Relaxed crystal structures

Gd24Ga7SbO48 (Cm), relaxed in r2SCAN:
{"group": "Cm", "cell": {"a": 11.037, "b": 17.974, "c": 11.285, "beta": 90.65}, "sites": [["Gd", "2a", 0, 0, 0], ["Gd", "2a", 0.2436, 0, 0.7975], ["Gd", "2a", 0.4904, 0, 0.0056], ["Gd", "2a", 0.7421, 0, 0.8002], ["Gd", "4b", 0.2167, 0.0964, 0.5088], ["Gd", "4b", 0.2173, 0.4021, 0.5107], ["Gd", "4b", 0.2224, 0.1543, 0.0062], ["Gd", "4b", 0.2224, 0.3458, 0.0053], ["Gd", "4b", 0.2398, 0.2513, 0.2987], ["Gd", "4b", 0.4597, 0.0974, 0.3008], ["Gd", "4b", 0.4704, 0.1532, 0.7965], ["Gd", "4b", 0.4696, 0.3463, 0.7957], ["Gd", "4b", 0.4727, 0.4036, 0.2928], ["Gd", "4b", 0.4906, 0.2509, 0.5047], ["Ga", "2a", 0.2033, 0, 0.2087], ["Ga", "2a", 0.4513, 0, 0.5942], ["Ga", "2a", 0.9503, 0, 0.594], ["Ga", "4b", 0.2032, 0.2497, 0.7098], ["Ga", "4b", 0.4544, 0.2504, 0.0951], ["Sb", "2a", 0.7098, 0, 0.2303], ["O", "2a", 0.1159, 0, 0.6165], ["O", "2a", 0.1315, 0, 0.3592], ["O", "2a", 0.3679, 0, 0.4487], ["O", "2a", 0.3696, 0, 0.1884], ["O", "2a", 0.5984, 0, 0.3748], ["O", "2a", 0.6168, 0, 0.6203], ["O", "2a", 0.879, 0, 0.4427], ["O", "2a", 0.9134, 0, 0.1726], ["O", "4b", 0.102, 0.3304, 0.3868], ["O", "4b", 0.1045, 0.1712, 0.3868], ["O", "4b", 0.1057, 0.4204, 0.8899], ["O", "4b", 0.1091, 0.0817, 0.8824], ["O", "4b", 0.1149, 0.1723, 0.6399], ["O", "4b", 0.1148, 0.4227, 0.1433], ["O", "4b", 0.1161, 0.3279, 0.64], ["O", "4b", 0.1198, 0.2511, 0.1159], ["O", "4b", 0.1277, 0.081, 0.1377], ["O", "4b", 0.137, 0.2518, 0.8614], ["O", "4b", 0.3515, 0.1709, 0.4193], ["O", "4b", 0.3534, 0.3311, 0.4167], ["O", "4b", 0.3571, 0.0801, 0.9171], ["O", "4b", 0.3566, 0.4195, 0.9156], ["O", "4b", 0.3652, 0.422, 0.6647], ["O", "4b", 0.3664, 0.0782, 0.6656], ["O", "4b", 0.3664, 0.3283, 0.1634], ["O", "4b", 0.3671, 0.1737, 0.1652], ["O", "4b", 0.3681, 0.2497, 0.6867], ["O", "4b", 0.3866, 0.2506, 0.9422]]}

Gd24BiGa7O48 (Cm), relaxed in r2SCAN:
{"group": "Cm", "cell": {"a": 11.053, "b": 17.981, "c": 11.284, "beta": 90.37}, "sites": [["Gd", "2a", 0, 0, 0], ["Gd", "2a", 0.2425, 0, 0.7955], ["Gd", "2a", 0.4892, 0, 0.0021], ["Gd", "2a", 0.7426, 0, 0.7987], ["Gd", "4b", 0.2172, 0.4025, 0.5092], ["Gd", "4b", 0.2187, 0.0964, 0.5076], ["Gd", "4b", 0.2187, 0.3445, 0.0015], ["Gd", "4b", 0.2226, 0.1542, 0.0049], ["Gd", "4b", 0.2414, 0.2517, 0.2972], ["Gd", "4b", 0.4615, 0.0977, 0.2977], ["Gd", "4b", 0.4692, 0.3467, 0.7948], ["Gd", "4b", 0.4697, 0.1531, 0.7939], ["Gd", "4b", 0.4775, 0.4021, 0.292], ["Gd", "4b", 0.4912, 0.2507, 0.5034], ["Bi", "2a", 0.7137, 0, 0.2182], ["Ga", "2a", 0.205, 0, 0.2078], ["Ga", "2a", 0.4527, 0, 0.5923], ["Ga", "2a", 0.95, 0, 0.5906], ["Ga", "4b", 0.203, 0.2495, 0.7078], ["Ga", "4b", 0.4532, 0.2514, 0.0933], ["O", "2a", 0.1153, 0, 0.6138], ["O", "2a", 0.1346, 0, 0.3591], ["O", "2a", 0.3707, 0, 0.187], ["O", "2a", 0.3717, 0, 0.4461], ["O", "2a", 0.6072, 0, 0.3784], ["O", "2a", 0.6173, 0, 0.621], ["O", "2a", 0.8775, 0, 0.4388], ["O", "2a", 0.9208, 0, 0.1788], ["O", "4b", 0.1033, 0.3309, 0.3849], ["O", "4b", 0.1042, 0.4176, 0.1348], ["O", "4b", 0.1055, 0.4201, 0.8849], ["O", "4b", 0.107, 0.1719, 0.3869], ["O", "4b", 0.108, 0.0814, 0.882], ["O", "4b", 0.1153, 0.1718, 0.6391], ["O", "4b", 0.1156, 0.3273, 0.6378], ["O", "4b", 0.1183, 0.2493, 0.1147], ["O", "4b", 0.1297, 0.0808, 0.1368], ["O", "4b", 0.1364, 0.2515, 0.8597], ["O", "4b", 0.3531, 0.1712, 0.4175], ["O", "4b", 0.3548, 0.3315, 0.4149], ["O", "4b", 0.3559, 0.08, 0.914], ["O", "4b", 0.3558, 0.4197, 0.9164], ["O", "4b", 0.365, 0.33, 0.1612], ["O", "4b", 0.3664, 0.0781, 0.6633], ["O", "4b", 0.3657, 0.175, 0.1645], ["O", "4b", 0.3658, 0.4221, 0.663], ["O", "4b", 0.3679, 0.25, 0.6851], ["O", "4b", 0.386, 0.2504, 0.9405]]}

Gd24InGa7O48 (Cm), relaxed in r2SCAN:
{"group": "Cm", "cell": {"a": 10.996, "b": 17.98, "c": 11.275, "beta": 90.07}, "sites": [["Gd", "2a", 0, 0, 0], ["Gd", "2a", 0.2465, 0, 0.7948], ["Gd", "2a", 0.4953, 0, 0.0012], ["Gd", "2a", 0.7466, 0, 0.7963], ["Gd", "4b", 0.2217, 0.3452, 0.002], ["Gd", "4b", 0.2225, 0.4033, 0.506], ["Gd", "4b", 0.2241, 0.0966, 0.5055], ["Gd", "4b", 0.2247, 0.1536, 0.0043], ["Gd", "4b", 0.2461, 0.251, 0.2958], ["Gd", "4b", 0.4708, 0.0973, 0.2936], ["Gd", "4b", 0.4734, 0.1533, 0.7929], ["Gd", "4b", 0.4732, 0.3466, 0.7935], ["Gd", "4b", 0.4784, 0.4023, 0.2933], ["Gd", "4b", 0.4959, 0.2501, 0.5024], ["In", "2a", 0.7161, 0, 0.209], ["Ga", "2a", 0.2084, 0, 0.2061], ["Ga", "2a", 0.4575, 0, 0.5913], ["Ga", "2a", 0.9564, 0, 0.5901], ["Ga", "4b", 0.2071, 0.2498, 0.7063], ["Ga", "4b", 0.4567, 0.2509, 0.0918], ["O", "2a", 0.1221, 0, 0.6131], ["O", "2a", 0.139, 0, 0.3577], ["O", "2a", 0.374, 0, 0.1842], ["O", "2a", 0.3842, 0, 0.4416], ["O", "2a", 0.6226, 0, 0.6177], ["O", "2a", 0.6295, 0, 0.3703], ["O", "2a", 0.887, 0, 0.4376], ["O", "2a", 0.8962, 0, 0.1814], ["O", "4b", 0.1087, 0.3305, 0.3838], ["O", "4b", 0.1094, 0.42, 0.8823], ["O", "4b", 0.1102, 0.0804, 0.8822], ["O", "4b", 0.1106, 0.171, 0.3849], ["O", "4b", 0.1119, 0.4173, 0.1326], ["O", "4b", 0.1204, 0.1717, 0.6371], ["O", "4b", 0.1202, 0.3277, 0.6364], ["O", "4b", 0.1223, 0.2488, 0.1141], ["O", "4b", 0.1251, 0.0787, 0.1355], ["O", "4b", 0.1392, 0.2504, 0.8583], ["O", "4b", 0.3593, 0.0799, 0.9134], ["O", "4b", 0.3587, 0.1707, 0.4147], ["O", "4b", 0.3593, 0.4199, 0.9152], ["O", "4b", 0.3595, 0.3307, 0.414], ["O", "4b", 0.3694, 0.1736, 0.1624], ["O", "4b", 0.3696, 0.3294, 0.161], ["O", "4b", 0.3707, 0.0781, 0.6615], ["O", "4b", 0.3709, 0.422, 0.6613], ["O", "4b", 0.3727, 0.2501, 0.6836], ["O", "4b", 0.3891, 0.2499, 0.9394]]}

Gd24Ga7BO48 (Cm), relaxed in r2SCAN:
{"group": "Cm", "cell": {"a": 10.89, "b": 17.934, "c": 11.25, "beta": 90}, "sites": [["Gd", "2a", 0, 0, 0], ["Gd", "2a", 0.2478, 0, 0.7899], ["Gd", "2a", 0.4977, 0, 0.9955], ["Gd", "2a", 0.7499, 0, 0.7905], ["Gd", "4b", 0.2251, 0.3457, 0.9985], ["Gd", "4b", 0.2252, 0.4037, 0.4973], ["Gd", "4b", 0.2272, 0.0969, 0.4979], ["Gd", "4b", 0.2287, 0.1487, 0.0075], ["Gd", "4b", 0.249, 0.2521, 0.2905], ["Gd", "4b", 0.4679, 0.0946, 0.2876], ["Gd", "4b", 0.4758, 0.1541, 0.7879], ["Gd", "4b", 0.4771, 0.3462, 0.7891], ["Gd", "4b", 0.4819, 0.4054, 0.2868], ["Gd", "4b", 0.499, 0.2502, 0.4963], ["Ga", "2a", 0.4602, 0, 0.588], ["Ga", "2a", 0.7072, 0, 0.2008], ["Ga", "2a", 0.9596, 0, 0.5858], ["Ga", "4b", 0.21, 0.2502, 0.7011], ["Ga", "4b", 0.4608, 0.2512, 0.0855], ["B", "2a", 0.1981, 0, 0.1999], ["O", "2a", 0.1271, 0, 0.6037], ["O", "2a", 0.1483, 0, 0.3275], ["O", "2a", 0.3354, 0, 0.1883], ["O", "2a", 0.39, 0, 0.4368], ["O", "2a", 0.6268, 0, 0.6096], ["O", "2a", 0.6396, 0, 0.3532], ["O", "2a", 0.8739, 0, 0.1774], ["O", "2a", 0.8973, 0, 0.4315], ["O", "4b", 0.1092, 0.3315, 0.3762], ["O", "4b", 0.1112, 0.4205, 0.8787], ["O", "4b", 0.1116, 0.0798, 0.882], ["O", "4b", 0.1128, 0.171, 0.3782], ["O", "4b", 0.1172, 0.4222, 0.1312], ["O", "4b", 0.1232, 0.3281, 0.6295], ["O", "4b", 0.1245, 0.1712, 0.6316], ["O", "4b", 0.1276, 0.2474, 0.1092], ["O", "4b", 0.1379, 0.0672, 0.1394], ["O", "4b", 0.14, 0.2514, 0.8524], ["O", "4b", 0.3612, 0.1711, 0.4088], ["O", "4b", 0.362, 0.0795, 0.9078], ["O", "4b", 0.3618, 0.4197, 0.9097], ["O", "4b", 0.3625, 0.3312, 0.4077], ["O", "4b", 0.3725, 0.0784, 0.6564], ["O", "4b", 0.3739, 0.4217, 0.656], ["O", "4b", 0.3753, 0.1734, 0.1573], ["O", "4b", 0.3758, 0.3305, 0.1541], ["O", "4b", 0.3766, 0.2504, 0.6779], ["O", "4b", 0.3909, 0.2495, 0.9343]]}

Gd24YGa7O48 (Cm), relaxed in r2SCAN:
{"group": "Cm", "cell": {"a": 11.029, "b": 17.977, "c": 11.272, "beta": 90.1}, "sites": [["Gd", "2a", 0, 0, 0], ["Gd", "2a", 0.2445, 0, 0.7943], ["Gd", "2a", 0.4933, 0, 0.0008], ["Gd", "2a", 0.7449, 0, 0.7965], ["Gd", "4b", 0.2182, 0.3446, 0.0003], ["Gd", "4b", 0.2194, 0.403, 0.5067], ["Gd", "4b", 0.2227, 0.0966, 0.5057], ["Gd", "4b", 0.2239, 0.154, 0.0032], ["Gd", "4b", 0.2449, 0.2516, 0.2955], ["Gd", "4b", 0.4676, 0.0975, 0.2934], ["Gd", "4b", 0.4712, 0.1532, 0.792], ["Gd", "4b", 0.4709, 0.3469, 0.7933], ["Gd", "4b", 0.4813, 0.4019, 0.2913], ["Gd", "4b", 0.4938, 0.2505, 0.5019], ["Y", "2a", 0.719, 0, 0.2115], ["Ga", "2a", 0.2081, 0, 0.2056], ["Ga", "2a", 0.4557, 0, 0.5903], ["Ga", "2a", 0.9528, 0, 0.5876], ["Ga", "4b", 0.2049, 0.2495, 0.706], ["Ga", "4b", 0.4544, 0.2518, 0.0912], ["O", "2a", 0.1182, 0, 0.6112], ["O", "2a", 0.1376, 0, 0.3571], ["O", "2a", 0.3733, 0, 0.1843], ["O", "2a", 0.3787, 0, 0.4423], ["O", "2a", 0.6201, 0, 0.619], ["O", "2a", 0.6211, 0, 0.3721], ["O", "2a", 0.8809, 0, 0.4345], ["O", "2a", 0.9088, 0, 0.181], ["O", "4b", 0.1068, 0.3307, 0.3831], ["O", "4b", 0.1074, 0.42, 0.8813], ["O", "4b", 0.1088, 0.0808, 0.8813], ["O", "4b", 0.1103, 0.1717, 0.3854], ["O", "4b", 0.1097, 0.4178, 0.1315], ["O", "4b", 0.1181, 0.1715, 0.6374], ["O", "4b", 0.1176, 0.3272, 0.6359], ["O", "4b", 0.1197, 0.2484, 0.1138], ["O", "4b", 0.1284, 0.0795, 0.1349], ["O", "4b", 0.1373, 0.2507, 0.858], ["O", "4b", 0.3575, 0.0799, 0.9125], ["O", "4b", 0.357, 0.1711, 0.4148], ["O", "4b", 0.357, 0.4199, 0.9157], ["O", "4b", 0.3581, 0.3317, 0.4129], ["O", "4b", 0.3674, 0.1748, 0.1623], ["O", "4b", 0.3668, 0.3308, 0.1598], ["O", "4b", 0.3685, 0.4222, 0.6604], ["O", "4b", 0.3687, 0.078, 0.661], ["O", "4b", 0.3701, 0.2502, 0.6832], ["O", "4b", 0.3873, 0.2503, 0.9387]]}

Gd24ScGa7O48 (Cm), relaxed in r2SCAN:
{"group": "Cm", "cell": {"a": 10.991, "b": 17.973, "c": 11.268, "beta": 90.02}, "sites": [["Gd", "2a", 0, 0, 0], ["Gd", "2a", 0.2476, 0, 0.793], ["Gd", "2a", 0.4969, 0, 0.9991], ["Gd", "2a", 0.7482, 0, 0.794], ["Gd", "4b", 0.2237, 0.3454, 1], ["Gd", "4b", 0.2244, 0.4033, 0.5034], ["Gd", "4b", 0.2256, 0.0965, 0.503], ["Gd", "4b", 0.2261, 0.1537, 0.002], ["Gd", "4b", 0.2482, 0.2507, 0.2935], ["Gd", "4b", 0.4732, 0.0969, 0.2914], ["Gd", "4b", 0.4749, 0.1534, 0.7905], ["Gd", "4b", 0.475, 0.3467, 0.7913], ["Gd", "4b", 0.4797, 0.4029, 0.2902], ["Gd", "4b", 0.4977, 0.2502, 0.4999], ["Sc", "2a", 0.714, 0, 0.2048], ["Ga", "2a", 0.2103, 0, 0.2039], ["Ga", "2a", 0.4591, 0, 0.5889], ["Ga", "2a", 0.9579, 0, 0.5881], ["Ga", "4b", 0.2088, 0.2498, 0.704], ["Ga", "4b", 0.4585, 0.2507, 0.0893], ["O", "2a", 0.1237, 0, 0.6111], ["O", "2a", 0.141, 0, 0.3557], ["O", "2a", 0.3759, 0, 0.1817], ["O", "2a", 0.387, 0, 0.4386], ["O", "2a", 0.6245, 0, 0.6139], ["O", "2a", 0.6335, 0, 0.3608], ["O", "2a", 0.8883, 0, 0.4359], ["O", "2a", 0.8933, 0, 0.1805], ["O", "4b", 0.1113, 0.0804, 0.8808], ["O", "4b", 0.1106, 0.3303, 0.3813], ["O", "4b", 0.1108, 0.42, 0.8804], ["O", "4b", 0.1123, 0.1708, 0.3825], ["O", "4b", 0.118, 0.4203, 0.1316], ["O", "4b", 0.1221, 0.1717, 0.6349], ["O", "4b", 0.1219, 0.3277, 0.634], ["O", "4b", 0.1242, 0.2494, 0.112], ["O", "4b", 0.127, 0.0788, 0.1337], ["O", "4b", 0.1409, 0.2504, 0.8561], ["O", "4b", 0.3608, 0.0799, 0.9111], ["O", "4b", 0.3607, 0.1705, 0.4125], ["O", "4b", 0.3612, 0.3308, 0.4115], ["O", "4b", 0.3606, 0.42, 0.9128], ["O", "4b", 0.3723, 0.0781, 0.6591], ["O", "4b", 0.3716, 0.1731, 0.1598], ["O", "4b", 0.3715, 0.3292, 0.1585], ["O", "4b", 0.3722, 0.422, 0.6591], ["O", "4b", 0.3745, 0.2501, 0.6813], ["O", "4b", 0.3908, 0.2501, 0.937]]}

Gd24Ga7AlO48 (Cm), relaxed in r2SCAN:
{"group": "Cm", "cell": {"a": 10.943, "b": 17.961, "c": 11.258, "beta": 90.06}, "sites": [["Gd", "2a", 0, 0, 0], ["Gd", "2a", 0.2488, 0, 0.7924], ["Gd", "2a", 0.4985, 0, 0.9993], ["Gd", "2a", 0.7489, 0, 0.7929], ["Gd", "4b", 0.02, 0.4037, 0.2898], ["Gd", "4b", 0.0213, 0.1535, 0.7903], ["Gd", "4b", 0.0212, 0.3464, 0.7902], ["Gd", "4b", 0.0224, 0.0961, 0.2901], ["Gd", "4b", 0.2484, 0.2504, 0.2926], ["Gd", "4b", 0.2709, 0.0964, 0.5008], ["Gd", "4b", 0.2711, 0.1528, 0.0026], ["Gd", "4b", 0.2713, 0.4035, 0.5011], ["Gd", "4b", 0.2716, 0.3464, 0.0014], ["Gd", "4b", 0.4985, 0.25, 0.499], ["Ga", "2a", 0.0372, 0, 0.589], ["Ga", "2a", 0.5374, 0, 0.5883], ["Ga", "2a", 0.7876, 0, 0.2032], ["Ga", "4b", 0.0373, 0.2502, 0.0882], ["Ga", "4b", 0.2874, 0.2499, 0.7032], ["Al", "2a", 0.2903, 0, 0.202], ["O", "2a", 0.1051, 0, 0.4371], ["O", "2a", 0.1297, 0, 0.1823], ["O", "2a", 0.3517, 0, 0.3492], ["O", "2a", 0.3711, 0, 0.6103], ["O", "2a", 0.6039, 0, 0.4355], ["O", "2a", 0.6214, 0, 0.1801], ["O", "2a", 0.8555, 0, 0.3555], ["O", "2a", 0.8711, 0, 0.6117], ["O", "4b", 0.1059, 0.2499, 0.9363], ["O", "4b", 0.1213, 0.25, 0.6803], ["O", "4b", 0.1235, 0.3286, 0.1579], ["O", "4b", 0.1242, 0.0782, 0.6584], ["O", "4b", 0.1236, 0.1721, 0.1584], ["O", "4b", 0.124, 0.4218, 0.6582], ["O", "4b", 0.1354, 0.3302, 0.4107], ["O", "4b", 0.1359, 0.0799, 0.9109], ["O", "4b", 0.1357, 0.1702, 0.411], ["O", "4b", 0.1358, 0.42, 0.9111], ["O", "4b", 0.356, 0.2502, 0.8553], ["O", "4b", 0.3698, 0.0756, 0.1347], ["O", "4b", 0.3712, 0.2496, 0.1115], ["O", "4b", 0.3738, 0.1717, 0.6332], ["O", "4b", 0.3739, 0.3281, 0.6332], ["O", "4b", 0.375, 0.422, 0.1336], ["O", "4b", 0.3854, 0.1702, 0.3805], ["O", "4b", 0.3859, 0.08, 0.8811], ["O", "4b", 0.386, 0.3303, 0.3803], ["O", "4b", 0.3862, 0.4202, 0.8813]]}
